Relaxed structures from a DFT study of Al on Ni's site at the antiphase boundary on (112) in NiAl (Pm-3m)

They can include metastable forms and reference structures, such as a clean host or a free molecule. Learned potentials proposed many of the starting structures, and made any amorphous part.

A guest at one site (Al85Ni83), relaxed in r2SCAN:
168
Lattice="8.1003 0 0 0 9.9208 0 -2.0251 -2.4997 24.6949" pbc="T T T"
Al 2.026 0.838 0.506
Al 6.075 0.837 0.508
Ni 2.025 3.319 0.511
Ni 6.075 3.317 0.509
Al 2.025 5.799 0.504
Al 6.076 5.798 0.505
Ni 2.026 8.279 0.509
Ni 6.075 8.278 0.509
Ni 0 1.666 1.674
Ni 4.05 1.659 1.678
Al 0 4.144 1.672
Al 4.05 4.14 1.674
Ni 0 6.627 1.674
Ni 4.05 6.62 1.675
Al 0 9.106 1.671
Al 4.05 9.101 1.677
Ni 2.026 0.009 2.845
Ni 6.075 0.008 2.846
Al 2.026 2.486 2.843
Al 6.075 2.486 2.844
Ni 2.027 4.967 2.841
Ni 6.074 4.967 2.841
Al 2.027 7.448 2.84
Al 6.074 7.448 2.841
Al 0 0.836 4.005
Al 4.051 0.83 4.019
Ni 0 3.312 4.003
Ni 4.05 3.305 4.008
Al 0 5.798 3.997
Al 4.051 5.79 4.013
Ni 0.001 8.276 4
Ni 4.051 8.265 4.013
Ni 2.018 1.662 5.186
Ni 6.083 1.662 5.187
Al 2.029 4.141 5.175
Al 6.072 4.141 5.175
Ni 2.027 6.621 5.177
Ni 6.074 6.621 5.179
Al 2.03 9.101 5.176
Al 6.071 9.101 5.177
Ni 0.001 0.007 6.32
Ni 0.001 4.985 6.307
Al 0.001 7.452 6.34
Ni 4.051 0.005 6.359
Al 0.001 2.483 6.362
Al 4.051 2.481 6.354
Ni 4.051 4.97 6.354
Al 4.05 7.443 6.362
Al 2.004 0.837 7.517
Al 6.096 0.836 7.517
Ni 2.023 3.323 7.501
Ni 6.079 3.323 7.501
Al 2.029 5.803 7.517
Al 6.072 5.802 7.518
Ni 2.017 8.283 7.505
Ni 6.085 8.281 7.505
Al 0.001 4.17 8.61
Al 4.051 -0.868 8.694
Al 0 -0.814 8.678
Ni 4.05 1.6 8.694
Al 4.051 4.11 8.688
Ni 0 6.644 8.692
Ni 4.05 6.588 8.739
Ni 0 1.718 8.826
Ni 2.006 0.049 9.816
Ni 6.094 0.046 9.817
Al 2.114 2.521 9.801
Al 5.987 2.519 9.8
Ni 1.975 4.979 9.825
Ni 6.126 4.976 9.825
Al 2.03 7.52 9.839
Al 6.072 7.518 9.838
Al 0 0.636 11.019
Al 4.05 0.589 10.966
Al 4.051 5.563 10.969
Al 0 5.843 10.97
Ni 4.052 8.025 11.124
Ni 0 8.176 11.082
Ni 4.052 3.075 11.153
Al -0.001 3.308 11.227
Ni 2.041 -0.691 12.282
Ni 6.059 -0.689 12.283
Ni 2.005 4.256 12.27
Ni 6.095 4.257 12.272
Al 2.112 1.752 12.409
Al 5.988 1.753 12.409
Al 2.07 6.751 12.401
Al 6.03 6.753 12.402
Al 0 -0.072 13.545
Ni 0 2.436 13.461
Al 4.05 4.892 13.55
Ni 0 7.405 13.513
Al 4.049 -0.066 13.559
Ni 4.05 2.461 13.633
Al 0 4.937 13.56
Ni 4.05 7.412 13.604
Ni 2.019 0.829 14.669
Ni 6.081 0.829 14.668
Al 2.007 3.325 14.681
Al 6.092 3.326 14.681
Ni 2.027 5.795 14.657
Ni 6.072 5.796 14.657
Al 2.017 8.284 14.685
Al 6.083 8.284 14.685
Al 0 1.657 15.844
Al -0.001 6.618 15.847
Ni 4.05 -0.857 15.885
Ni 0 -0.822 15.871
Al 4.05 1.631 15.877
Ni 0 4.134 15.879
Ni 4.049 4.107 15.876
Al 4.05 6.593 15.871
Al 2.023 -0.004 17.025
Al 6.076 -0.004 17.025
Ni 2.019 2.471 17.023
Ni 6.081 2.472 17.023
Al 2.023 4.958 17.02
Al 6.076 4.958 17.02
Ni 2.022 7.435 17.029
Ni 6.077 7.435 17.028
Al -0.001 -1.654 18.196
Al 4.05 -1.667 18.204
Ni 0 0.828 18.192
Ni 4.05 0.813 18.198
Al 0 3.306 18.197
Al 4.05 3.294 18.2
Ni 0 5.792 18.194
Ni 4.05 5.769 18.194
Ni 2.026 -0.827 19.369
Ni 6.073 -0.827 19.37
Al 2.025 1.651 19.363
Al 6.075 1.651 19.362
Ni 2.026 4.134 19.367
Ni 6.074 4.135 19.367
Al 2.026 6.61 19.363
Al 6.074 6.611 19.362
Al 0 -0.003 20.53
Al 4.049 -0.006 20.535
Ni 0 2.478 20.527
Ni 4.05 2.473 20.532
Al 0 4.958 20.53
Al 4.05 4.954 20.533
Ni 0 7.436 20.525
Ni 4.05 7.433 20.533
Al 2.024 -1.66 21.701
Al 6.076 -1.66 21.7
Ni 2.025 0.82 21.699
Ni 6.075 0.821 21.698
Al 2.025 3.3 21.7
Al 6.076 3.301 21.699
Ni 2.026 5.781 21.699
Ni 6.074 5.782 21.698
Ni 0 -0.835 22.862
Ni 4.05 -0.836 22.867
Al 0 1.646 22.867
Al 4.05 1.645 22.868
Ni 0 4.126 22.862
Ni 4.05 4.124 22.864
Al 0 6.606 22.866
Al 4.05 6.605 22.869
Al 2.024 -0.01 24.036
Al 6.076 -0.008 24.033
Ni 2.025 2.47 24.035
Ni 6.075 2.472 24.033
Al 2.025 4.951 24.034
Al 6.076 4.953 24.033
Ni 2.025 7.431 24.036
Ni 6.075 7.434 24.035

A guest at one site (Al85Ni83), relaxed in r2SCAN:
168
Lattice="8.1003 0 0 0 9.9208 0 -2.0251 -2.4997 24.6949" pbc="T T T"
Al 2.025 0.825 0.502
Al 6.075 0.823 0.503
Ni 2.025 3.306 0.506
Ni 6.075 3.303 0.509
Al 2.026 5.785 0.502
Al 6.075 5.783 0.503
Ni 2.025 8.266 0.504
Ni 6.075 8.263 0.505
Ni -0.001 1.641 1.67
Ni 4.051 1.641 1.67
Al 0 4.122 1.671
Al 4.051 4.122 1.671
Ni 0 6.601 1.67
Ni 4.05 6.602 1.671
Al 0 9.083 1.668
Al 4.051 9.083 1.668
Ni 2.025 -0.016 2.836
Ni 6.076 -0.021 2.837
Al 2.026 2.464 2.83
Al 6.076 2.457 2.842
Ni 2.026 4.948 2.841
Ni 6.076 4.94 2.842
Al 2.026 7.422 2.83
Al 6.076 7.419 2.835
Al -0.002 0.799 4.004
Al 4.054 0.799 4.004
Ni 0.002 3.272 4.002
Ni 4.049 3.272 4.002
Al -0.001 5.755 4.004
Al 4.052 5.755 4.004
Ni 0.003 8.235 3.995
Ni 4.048 8.235 3.995
Ni 2.026 1.631 5.153
Ni 6.076 1.616 5.192
Al 2.026 4.1 5.169
Al 6.076 4.097 5.168
Ni 2.026 6.58 5.161
Ni 6.076 6.58 5.173
Al 2.026 9.06 5.162
Al 6.076 9.062 5.161
Ni 0.004 -0.041 6.333
Ni 4.048 -0.041 6.333
Ni 0 4.911 6.34
Ni 4.051 4.912 6.34
Al 0.01 7.391 6.332
Al 4.041 7.391 6.332
Al 0.001 2.435 6.358
Al 4.051 2.435 6.358
Al 2.026 0.808 7.46
Al 6.076 0.796 7.512
Ni 2.026 3.271 7.501
Ni 6.076 3.272 7.493
Al 2.025 5.742 7.487
Al 6.076 5.737 7.5
Ni 6.076 8.206 7.459
Ni 2.025 8.258 7.51
Al -0.055 8.997 8.639
Al 4.105 8.997 8.639
Al -0.007 4.059 8.689
Al 4.058 4.06 8.688
Ni -0.015 6.543 8.696
Ni 4.066 6.543 8.696
Ni 0.05 1.557 8.775
Ni 4.001 1.558 8.774
Ni 6.076 -0.059 9.762
Al 6.076 2.489 9.825
Ni 2.026 4.946 9.79
Ni 6.076 4.933 9.802
Al 2.026 7.31 9.769
Al 6.076 7.438 9.823
Al 2.026 2.599 9.854
Al 2.025 -0.068 9.992
Al -0.007 5.634 10.983
Al 4.057 5.634 10.983
Ni 0.047 8.14 11.044
Ni 4.005 8.141 11.045
Al -0.167 0.709 11.063
Al 4.217 0.709 11.063
Ni -0.02 3.149 11.112
Ni 4.071 3.149 11.113
Ni 2.022 -0.597 12.313
Ni 6.075 -0.593 12.292
Ni 2.024 4.35 12.275
Ni 6.075 4.389 12.286
Al 2.025 1.858 12.399
Al 2.026 6.829 12.385
Al 6.075 6.839 12.403
Al 6.075 1.936 12.466
Al 0.002 4.948 13.548
Al 4.047 4.947 13.548
Al -0.003 -0.008 13.585
Al 4.051 -0.009 13.584
Ni 0.011 2.502 13.599
Ni 4.039 2.501 13.6
Ni 0.006 7.471 13.554
Ni 4.045 7.47 13.555
Ni 2.025 5.854 14.647
Ni 2.024 0.893 14.67
Ni 6.074 0.892 14.685
Al 2.024 3.384 14.69
Al 6.075 3.392 14.709
Ni 6.075 5.852 14.657
Al 2.025 8.335 14.701
Al 6.075 8.339 14.689
Ni -0.001 -0.794 15.893
Ni 4.05 -0.795 15.893
Al 0.001 1.692 15.878
Al 4.048 1.692 15.878
Ni 0.002 4.173 15.884
Ni 4.047 4.172 15.884
Al 0.001 6.653 15.854
Al 4.049 6.653 15.854
Al 2.024 0.036 17.033
Al 6.075 0.033 17.035
Ni 2.025 2.514 17.036
Ni 6.074 2.509 17.041
Al 2.024 5 17.022
Al 6.075 4.998 17.025
Ni 2.024 7.47 17.031
Ni 6.075 7.468 17.026
Al -0.001 -1.631 18.206
Al 4.05 -1.631 18.206
Ni -0.001 0.852 18.205
Ni 4.05 0.851 18.204
Al 0 3.333 18.204
Al 4.049 3.333 18.205
Ni 0 5.811 18.191
Ni 4.049 5.811 18.19
Ni 2.025 -0.8 19.375
Ni 6.075 -0.803 19.376
Al 2.025 1.676 19.368
Al 6.075 1.674 19.37
Ni 2.025 4.159 19.368
Ni 6.075 4.158 19.369
Al 2.025 6.635 19.364
Al 6.075 6.635 19.363
Al 0 0.013 20.537
Al 4.05 0.013 20.538
Ni 0 2.493 20.532
Ni 4.05 2.493 20.533
Al 0 4.974 20.532
Al 4.049 4.974 20.532
Ni -0.001 7.452 20.533
Ni 4.05 7.452 20.533
Al 2.025 -1.65 21.701
Al 6.075 -1.65 21.701
Ni 2.025 0.832 21.703
Ni 6.075 0.832 21.703
Al 2.025 3.312 21.7
Al 6.075 3.312 21.7
Ni 2.025 5.793 21.699
Ni 6.075 5.792 21.698
Ni 0 -0.834 22.864
Ni 4.051 -0.834 22.866
Al 0 1.648 22.868
Al 4.05 1.648 22.869
Ni 0 4.127 22.861
Ni 4.05 4.127 22.863
Al 0 6.608 22.867
Al 4.05 6.607 22.867
Al 2.025 -0.014 24.033
Al 6.075 -0.014 24.034
Ni 2.025 2.465 24.032
Ni 6.076 2.465 24.033
Al 2.025 4.946 24.032
Al 6.075 4.946 24.032
Ni 2.025 7.427 24.032
Ni 6.076 7.427 24.032

A guest at one site (Al85Ni83), relaxed in r2SCAN:
168
Lattice="8.1003 0 0 0 9.9208 0 -2.0251 -2.4997 24.6949" pbc="T T T"
Al 2.025 0.841 0.502
Al 6.075 0.841 0.502
Ni 2.026 3.322 0.502
Ni 6.074 3.322 0.501
Al 2.025 5.802 0.503
Al 6.076 5.803 0.502
Ni 2.024 8.282 0.508
Ni 6.076 8.283 0.508
Ni 0 1.674 1.67
Ni 4.05 1.672 1.669
Al 0 4.158 1.661
Al 4.051 4.154 1.67
Ni 0 6.64 1.676
Ni 4.05 6.635 1.677
Al 0 9.114 1.67
Al 4.05 9.113 1.672
Ni 2.022 0.028 2.843
Ni 6.079 0.028 2.844
Al 2.027 2.506 2.833
Al 6.074 2.506 2.833
Ni 2.024 4.984 2.844
Ni 6.077 4.984 2.844
Al 2.026 7.463 2.841
Al 6.076 7.463 2.84
Al 0 0.852 4.01
Al 4.05 0.855 3.998
Ni 0 3.335 3.981
Ni 4.05 3.329 4.006
Al 0 5.815 4.009
Al 4.051 5.814 4.006
Ni 0.001 8.292 4.007
Ni 4.051 8.289 4.006
Ni 2.027 1.69 5.168
Ni 6.074 1.689 5.167
Al 2.026 4.169 5.18
Al 6.075 4.168 5.18
Ni 2.025 6.645 5.183
Ni 6.077 6.644 5.183
Al 2.015 9.121 5.17
Al 6.087 9.121 5.171
Ni 4.051 0.016 6.299
Al 0 2.543 6.304
Ni 0 5.013 6.347
Ni 4.05 5.007 6.335
Ni 0.001 0.06 6.377
Al 4.051 2.53 6.352
Al 0.001 7.482 6.362
Al 4.051 7.477 6.355
Al 2.101 0.861 7.466
Al 6 0.86 7.467
Ni 2.016 3.344 7.535
Ni 6.086 3.344 7.536
Al 2.03 5.852 7.512
Al 6.07 5.852 7.512
Ni 2.034 8.321 7.511
Ni 6.068 8.321 7.511
Al 4.051 -0.771 8.706
Ni 4.05 1.732 8.747
Al 0 4.24 8.684
Al 4.05 4.21 8.676
Ni 4.05 6.692 8.745
Al 0 9.026 8.717
Al 0.001 1.675 8.847
Ni 0 6.645 8.771
Ni 1.985 0.212 9.789
Ni 6.115 0.212 9.79
Ni 2.036 5.147 9.802
Ni 6.063 5.147 9.802
Al 2.137 2.737 9.925
Al 5.964 2.737 9.926
Al 2.043 7.63 9.872
Al 6.059 7.63 9.872
Al 4.05 0.685 10.988
Al 0 5.522 11.018
Al 4.049 5.655 10.999
Al 0 0.478 11.135
Ni 0.001 2.982 11.06
Ni 0.001 7.956 11.149
Ni 4.051 8.125 11.152
Ni 4.05 3.161 11.255
Ni 1.964 4.263 12.239
Ni 6.136 4.262 12.238
Ni 1.987 -0.699 12.252
Ni 6.113 -0.7 12.252
Al 2.017 1.765 12.388
Al 6.083 1.765 12.388
Al 1.999 6.727 12.379
Al 6.1 6.727 12.379
Al 4.05 -0.144 13.511
Al 4.05 4.809 13.505
Ni 4.05 7.317 13.546
Al 0 -0.099 13.624
Ni -0.001 2.424 13.555
Ni 4.05 2.355 13.598
Al -0.001 4.876 13.571
Ni -0.001 7.395 13.597
Ni 2.036 5.752 14.645
Ni 6.063 5.752 14.645
Ni 2.041 0.791 14.654
Ni 6.059 0.791 14.654
Al 2.024 3.285 14.671
Al 6.076 3.285 14.672
Al 2.034 8.241 14.678
Al 6.065 8.241 14.678
Al 4.05 6.559 15.848
Ni -0.001 -0.891 15.892
Ni 4.05 -0.884 15.859
Al 0 1.605 15.854
Al 4.05 1.596 15.869
Ni 0 4.077 15.874
Ni 4.05 4.077 15.854
Al 0 6.559 15.861
Al 2.028 -0.041 17.018
Al 6.072 -0.041 17.019
Ni 2.024 2.435 17.019
Ni 6.075 2.435 17.02
Al 2.027 4.92 17.012
Al 6.072 4.92 17.012
Ni 2.029 7.393 17.022
Ni 6.071 7.392 17.021
Al -0.001 -1.696 18.201
Al 4.05 -1.688 18.191
Ni 0 0.785 18.186
Ni 4.05 0.792 18.195
Al 0 3.267 18.195
Al 4.049 3.273 18.189
Ni -0.001 5.744 18.188
Ni 4.049 5.753 18.183
Ni 2.027 -0.849 19.367
Ni 6.073 -0.849 19.368
Al 2.024 1.628 19.357
Al 6.076 1.627 19.357
Ni 2.025 4.112 19.362
Ni 6.074 4.112 19.362
Al 2.025 6.587 19.358
Al 6.074 6.587 19.358
Al 0 -0.023 20.527
Al 4.05 -0.02 20.529
Ni 0 2.456 20.527
Ni 4.05 2.461 20.523
Al 0 4.937 20.527
Al 4.05 4.941 20.525
Ni 0 7.417 20.529
Ni 4.05 7.421 20.526
Al 2.025 -1.673 21.697
Al 6.075 -1.673 21.697
Ni 2.024 0.808 21.694
Ni 6.076 0.808 21.694
Al 2.025 3.289 21.694
Al 6.075 3.289 21.693
Ni 2.025 5.769 21.696
Ni 6.075 5.769 21.695
Ni 0 -0.845 22.859
Ni 4.051 -0.842 22.858
Al 0.001 1.637 22.863
Al 4.05 1.639 22.861
Ni 0 4.114 22.859
Ni 4.051 4.116 22.856
Al 0 6.596 22.865
Al 4.05 6.598 22.864
Al 2.025 -0.011 24.029
Al 6.075 -0.011 24.029
Ni 2.025 2.469 24.029
Ni 6.076 2.468 24.024
Al 2.026 4.949 24.032
Al 6.075 4.949 24.031
Ni 2.025 7.428 24.032
Ni 6.076 7.43 24.031

A guest at one site (Al85Ni83), relaxed in r2SCAN:
168
Lattice="8.1003 0 0 0 9.9208 0 -2.0251 -2.4997 24.6949" pbc="T T T"
Al 2.025 0.738 0.507
Al 6.075 0.833 0.515
Al 2.025 3.316 0.511
Ni 6.075 3.318 0.514
Al 6.076 5.802 0.502
Al 2.025 5.896 0.51
Ni 2.025 8.278 0.514
Ni 6.075 8.278 0.513
Ni 0.04 1.713 1.656
Ni 4.01 1.714 1.655
Al -0.09 4.191 1.741
Al 4.14 4.191 1.741
Ni -0.008 6.643 1.691
Ni 4.058 6.643 1.69
Al -0.006 9.118 1.685
Al 4.057 9.118 1.685
Ni 2.025 4.933 2.807
Ni 2.025 0.005 2.864
Ni 6.075 0.029 2.856
Al 6.075 2.495 2.858
Ni 6.075 5.021 2.908
Al 2.025 7.451 2.864
Al 6.076 7.475 2.859
Al 2.025 2.458 2.965
Al -0.003 0.847 4.028
Al 4.053 0.847 4.028
Ni -0.007 3.327 4.04
Ni 4.057 3.327 4.04
Al 0.016 5.817 4.04
Al 4.035 5.817 4.04
Ni 0.004 8.29 4.017
Ni 4.047 8.29 4.017
Ni 2.025 1.663 5.245
Ni 6.076 1.687 5.194
Al 2.025 4.162 5.2
Al 6.075 4.165 5.209
Ni 2.025 6.637 5.207
Ni 6.076 6.647 5.196
Al 2.025 9.115 5.2
Al 6.075 9.125 5.193
Ni 0.002 0.032 6.371
Ni 4.049 0.031 6.371
Al -0.003 2.503 6.383
Al 4.054 2.503 6.383
Ni 0.005 4.991 6.372
Ni 4.046 4.99 6.372
Al -0.001 7.467 6.373
Al 4.051 7.467 6.373
Al 6.075 0.861 7.534
Ni 2.025 3.337 7.525
Ni 6.076 3.346 7.524
Al 2.025 5.817 7.539
Al 6.075 5.823 7.533
Ni 2.025 8.295 7.524
Ni 6.076 8.306 7.512
Al 2.025 0.851 7.553
Al 0 -0.831 8.711
Al 4.05 -0.832 8.712
Ni -0.001 1.662 8.746
Ni 4.052 1.66 8.747
Al 0 4.13 8.713
Al 4.05 4.129 8.713
Ni 0.001 6.622 8.739
Ni 4.049 6.621 8.74
Ni 2.025 0.058 9.832
Ni 6.076 0.061 9.82
Al 6.075 2.575 9.85
Ni 2.025 5.019 9.824
Ni 6.076 5.024 9.818
Al 6.075 7.534 9.844
Al 2.025 2.571 9.852
Al 2.025 7.531 9.85
Al -0.003 0.677 10.997
Al 4.053 0.673 10.998
Al -0.001 5.639 10.994
Al 4.052 5.635 10.995
Ni 0.001 3.145 11.115
Ni 4.05 3.141 11.116
Ni -0.001 8.107 11.113
Ni 4.052 8.103 11.115
Ni 2.025 -0.661 12.273
Ni 6.074 -0.653 12.268
Ni 2.026 4.302 12.269
Ni 6.074 4.307 12.264
Al 2.025 1.808 12.386
Al 6.074 1.815 12.387
Al 2.026 6.769 12.387
Al 6.074 6.775 12.384
Al 0 -0.087 13.533
Al 4.05 -0.087 13.536
Al -0.001 4.875 13.529
Al 4.05 4.874 13.533
Ni 0 2.425 13.559
Ni 4.049 2.425 13.561
Ni 0 7.387 13.557
Ni 4.05 7.386 13.563
Ni 2.024 0.825 14.641
Ni 6.076 0.827 14.639
Ni 2.025 5.784 14.64
Ni 6.075 5.787 14.639
Al 2.025 3.317 14.667
Al 6.075 3.319 14.667
Al 2.024 8.276 14.671
Al 6.075 8.278 14.67
Al 0 1.627 15.842
Al 4.05 1.624 15.844
Al 0 6.588 15.843
Al 4.05 6.584 15.848
Ni 0 -0.854 15.86
Ni 4.05 -0.86 15.863
Ni 0 4.107 15.854
Ni 4.049 4.101 15.861
Al 2.025 -0.022 17.004
Al 6.075 -0.021 17.004
Ni 2.026 2.452 17.002
Ni 6.073 2.453 17.002
Al 2.026 4.94 17.005
Al 6.074 4.941 17.004
Ni 2.024 7.413 17.01
Ni 6.076 7.413 17.01
Al 0 -1.675 18.18
Al 4.05 -1.68 18.185
Ni 0 0.808 18.173
Ni 4.05 0.8 18.173
Al 0 3.291 18.166
Al 4.05 3.282 18.185
Ni 0 5.771 18.175
Ni 4.05 5.761 18.186
Al 2.029 1.636 19.339
Al 6.071 1.636 19.339
Al 2.026 6.593 19.348
Al 6.075 6.593 19.348
Ni 2.02 -0.84 19.352
Ni 6.08 -0.841 19.352
Ni 2.024 4.119 19.353
Ni 6.076 4.119 19.352
Al 0 -0.02 20.513
Al 4.05 -0.023 20.504
Ni 0 2.478 20.471
Ni 4.05 2.455 20.523
Al 0 4.947 20.513
Al 4.05 4.937 20.52
Ni 0 7.424 20.51
Ni 4.05 7.415 20.52
Al 2.01 -1.683 21.678
Al 6.091 -1.683 21.678
Ni 2.032 0.803 21.672
Ni 6.068 0.803 21.672
Al 2.028 3.287 21.689
Al 6.072 3.286 21.689
Ni 2.021 5.762 21.694
Ni 6.079 5.761 21.694
Al 0 1.674 22.75
Ni 4.051 -0.89 22.805
Ni 0 4.126 22.849
Ni 0.001 -0.802 22.905
Al 4.05 1.637 22.859
Ni 4.05 4.104 22.856
Al 0 6.601 22.853
Al 4.05 6.578 22.856
Al 2.116 -0.058 23.974
Al 5.985 -0.058 23.974
Al 2.031 4.936 24.03
Al 6.069 4.935 24.03
Ni 2.034 7.41 24.024
Ni 6.067 7.41 24.024
Ni 1.985 2.419 24.06
Ni 6.116 2.418 24.06

A guest at one site (Al85Ni83), relaxed in r2SCAN:
168
Lattice="8.1003 0 0 0 9.9208 0 -2.0251 -2.4997 24.6949" pbc="T T T"
Al 2.019 0.853 0.515
Al 6.082 0.853 0.515
Ni 2.065 3.37 0.491
Ni 6.034 3.37 0.491
Ni 2.016 8.3 0.526
Ni 6.083 8.3 0.525
Al 1.936 5.846 0.57
Al 6.165 5.846 0.57
Ni 4.05 6.587 1.637
Ni 0 1.682 1.686
Ni 4.05 1.659 1.693
Al 0 4.15 1.688
Ni 0 6.674 1.736
Al 0 9.129 1.69
Al 4.05 9.106 1.694
Al 4.05 4.113 1.797
Ni 2.029 0.027 2.854
Ni 6.072 0.027 2.854
Al 2.023 2.5 2.857
Al 6.078 2.5 2.857
Ni 2.018 4.985 2.876
Ni 6.082 4.985 2.876
Al 2.04 7.47 2.868
Al 6.06 7.47 2.868
Al 4.05 0.841 4.035
Al 0 0.851 4.028
Ni 0 3.329 4.017
Al 0 5.812 4.044
Al 4.05 5.809 4.035
Ni 0 8.29 4.02
Ni 4.05 8.281 4.031
Ni 4.05 3.305 4.071
Ni 2.026 1.68 5.201
Ni 6.074 1.68 5.201
Al 2.021 4.158 5.203
Al 6.079 4.158 5.203
Ni 2.03 6.639 5.201
Ni 6.071 6.639 5.201
Al 2.025 9.122 5.193
Al 6.076 9.122 5.194
Ni 0 0.032 6.361
Ni 4.05 0.023 6.373
Al 0 2.504 6.372
Al 4.05 2.495 6.391
Ni 0 4.993 6.375
Ni 4.05 4.986 6.375
Al 0 7.466 6.371
Al 4.05 7.461 6.377
Al 2.024 0.856 7.535
Al 6.076 0.856 7.535
Ni 2.023 3.341 7.524
Ni 6.078 3.34 7.524
Al 2.025 5.818 7.535
Al 6.075 5.818 7.535
Ni 2.026 8.301 7.516
Ni 6.075 8.301 7.517
Al 0 -0.831 8.706
Al 4.05 -0.835 8.711
Ni 0 1.66 8.739
Ni 4.05 1.656 8.744
Al 0 4.128 8.711
Al 4.05 4.125 8.713
Ni 0 6.621 8.737
Ni 4.05 6.617 8.739
Ni 2.024 0.058 9.822
Ni 6.076 0.058 9.821
Al 2.025 2.57 9.847
Al 6.076 2.57 9.849
Ni 2.025 5.019 9.82
Ni 6.075 5.019 9.821
Al 2.025 7.531 9.843
Al 6.076 7.531 9.845
Al 0 0.674 10.993
Al 4.05 0.671 10.995
Al 0 5.636 10.992
Al 4.05 5.633 10.993
Ni 0.001 3.143 11.112
Ni 4.05 3.14 11.112
Ni 0.001 8.104 11.109
Ni 4.049 8.101 11.109
Ni 2.026 -0.659 12.267
Ni 6.074 -0.662 12.268
Ni 2.025 4.302 12.265
Ni 6.075 4.299 12.265
Al 2.025 1.808 12.384
Al 6.075 1.806 12.385
Al 2.025 6.77 12.381
Al 6.075 6.767 12.384
Al -0.001 -0.089 13.532
Al 4.051 -0.089 13.534
Al -0.001 4.872 13.528
Al 4.051 4.872 13.529
Ni 0 2.423 13.556
Ni 4.05 2.423 13.557
Ni 0 7.384 13.555
Ni 4.051 7.383 13.555
Ni 2.025 0.825 14.637
Ni 6.076 0.821 14.64
Ni 2.025 5.786 14.633
Ni 6.075 5.781 14.638
Al 2.025 3.316 14.663
Al 6.075 3.314 14.665
Al 2.025 8.276 14.666
Al 6.075 8.273 14.671
Al 0 1.623 15.841
Al 4.05 1.623 15.842
Al -0.001 6.585 15.842
Al 4.051 6.585 15.842
Ni 0 -0.859 15.86
Ni 4.05 -0.859 15.861
Ni -0.002 4.101 15.853
Ni 4.052 4.101 15.853
Al 2.025 -0.02 17
Al 6.075 -0.025 17.006
Ni 6.075 2.448 17.002
Ni 2.025 2.456 17.002
Al 2.025 4.947 16.986
Al 6.075 4.937 17.005
Ni 2.025 7.419 17.004
Ni 6.075 7.41 17.016
Al -0.001 -1.681 18.183
Al 4.051 -1.681 18.183
Ni 0.004 0.803 18.176
Ni 4.045 0.803 18.176
Al -0.004 3.283 18.174
Al 4.054 3.283 18.174
Ni 0.001 5.762 18.176
Ni 4.049 5.761 18.176
Ni 2.025 -0.839 19.345
Al 2.025 1.633 19.341
Al 6.075 1.63 19.333
Ni 2.025 4.136 19.306
Al 2.025 6.6 19.342
Al 6.075 6.59 19.349
Ni 6.075 -0.848 19.357
Ni 6.075 4.112 19.36
Al 0.015 -0.028 20.508
Al 4.035 -0.028 20.508
Ni -0.007 2.456 20.501
Ni 4.058 2.456 20.501
Al -0.003 4.941 20.52
Al 4.053 4.941 20.52
Ni 0.004 7.414 20.523
Ni 4.047 7.415 20.523
Ni 6.075 0.768 21.64
Al 2.025 3.329 21.58
Al 2.025 -1.665 21.682
Al 6.075 -1.688 21.687
Ni 2.025 0.854 21.74
Al 6.075 3.292 21.689
Ni 2.025 5.782 21.684
Ni 6.075 5.76 21.691
Al -0.09 1.596 22.807
Al 4.14 1.596 22.806
Ni -0.008 -0.858 22.852
Ni 4.059 -0.858 22.851
Ni 0.041 4.071 22.886
Ni 4.01 4.072 22.886
Al -0.006 6.589 22.862
Al 4.057 6.589 22.862
Al 2.025 -0.108 24.034
Al 6.075 -0.014 24.042
Al 2.025 2.471 24.036
Ni 6.075 2.471 24.036
Al 2.025 5.05 24.038
Al 6.075 4.956 24.03
Ni 2.025 7.431 24.036
Ni 6.075 7.431 24.036
